Relaxed crystal structures

ErPdSn (P-62m), relaxed in r2SCAN:
{"group": "P-62m", "cell": {"a": 7.479, "c": 3.929}, "sites": [["Er", "3f", 0.4053, 0, 0], ["Pd", "1a", 0, 0, 0], ["Pd", "2d", "1/3", "2/3", 0.5], ["Sn", "3g", 0.7401, 0, 0.5]]}

PrPdHg (P-62m), relaxed in r2SCAN:
{"group": "P-62m", "cell": {"a": 7.794, "c": 3.963}, "sites": [["Pr", "3f", 0.3999, 0, 0], ["Pd", "1a", 0, 0, 0], ["Pd", "2d", "1/3", "2/3", 0.5], ["Hg", "3g", 0.7377, 0, 0.5]]}

NdPdZn (P-62m), relaxed in r2SCAN:
{"group": "P-62m", "cell": {"a": 7.405, "c": 3.948}, "sites": [["Nd", "3f", 0.4091, 0, 0], ["Pd", "1a", 0, 0, 0], ["Pd", "2d", "1/3", "2/3", 0.5], ["Zn", "3g", 0.7592, 0, 0.5]]}

YPdPb (P-62m), relaxed in BEEF-vdW:
{"group": "P-62m", "cell": {"a": 7.895, "c": 3.939}, "sites": [["Y", "3f", 0.3982, 0, 0], ["Pd", "1a", 0, 0, 0], ["Pd", "2d", "1/3", "2/3", 0.5], ["Pb", "3g", 0.7331, 0, 0.5]]}

NdPdSn (P-62m), relaxed in BEEF-vdW:
{"group": "P-62m", "cell": {"a": 7.718, "c": 4.157}, "sites": [["Nd", "3f", 0.4104, 0, 0], ["Pd", "1a", 0, 0, 0], ["Pd", "2d", "1/3", "2/3", 0.5], ["Sn", "3g", 0.7476, 0, 0.5]]}
